Relaxed crystal structures

CaV4O9 (P4/n), relaxed in HSE06:
{"group": "P4/n", "origin": 2, "cell": {"a": 8.28, "c": 5.145}, "sites": [["Ca", "2c", 0.25, 0.25, 0.3429], ["V", "8g", 0.0351, 0.6598, 0.1231], ["O", "2a", 0.25, 0.75, 0], ["O", "8g", 0.0032, 0.321, 0.5753], ["O", "8g", 0.0434, 0.1427, 0.0401]]}

CaV5O7 (Cmcm), relaxed in HSE06:
{"group": "Cmcm", "cell": {"a": 3.074, "b": 9.749, "c": 17.823}, "sites": [["Ca", "4c", 0, 0.2057, 0.25], ["V", "4a", 0, 0, 0], ["V", "8f", 0, 0.2814, 0.5736], ["V", "8f", 0, 0.4548, 0.1504], ["O", "4c", 0, 0.5316, 0.25], ["O", "8f", 0, 0.0816, 0.1116], ["O", "8f", 0, 0.1727, 0.6713], ["O", "8f", 0, 0.3655, 0.0402]]}

CaV4O6 (Cmcm), relaxed in HSE06:
{"group": "Cmcm", "cell": {"a": 3.017, "b": 10.019, "c": 15.074}, "sites": [["Ca", "4c", 0, 0.1525, 0.25], ["V", "8f", 0, 0.0975, 0.6333], ["V", "8f", 0, 0.3637, 0.5427], ["O", "4a", 0, 0, 0], ["O", "4c", 0, 0.8257, 0.25], ["O", "8f", 0, 0.2763, 0.0877], ["O", "8f", 0, 0.4696, 0.6584]]}

Ca3V2O7 (Cmc21), relaxed in HSE06:
{"group": "Cmc2_1", "cell": {"a": 19.13, "b": 5.358, "c": 5.387}, "sites": [["Ca", "4a", 0, 0.2433, 0], ["Ca", "8b", 0.1858, 0.2404, 0.0667], ["V", "8b", 0.0992, 0.2515, 0.5379], ["O", "4a", 0, 0.3133, 0.5433], ["O", "8b", 0.085, 0.0285, 0.2456], ["O", "8b", 0.1102, 0.4696, 0.821], ["O", "8b", 0.1963, 0.194, 0.5215]]}
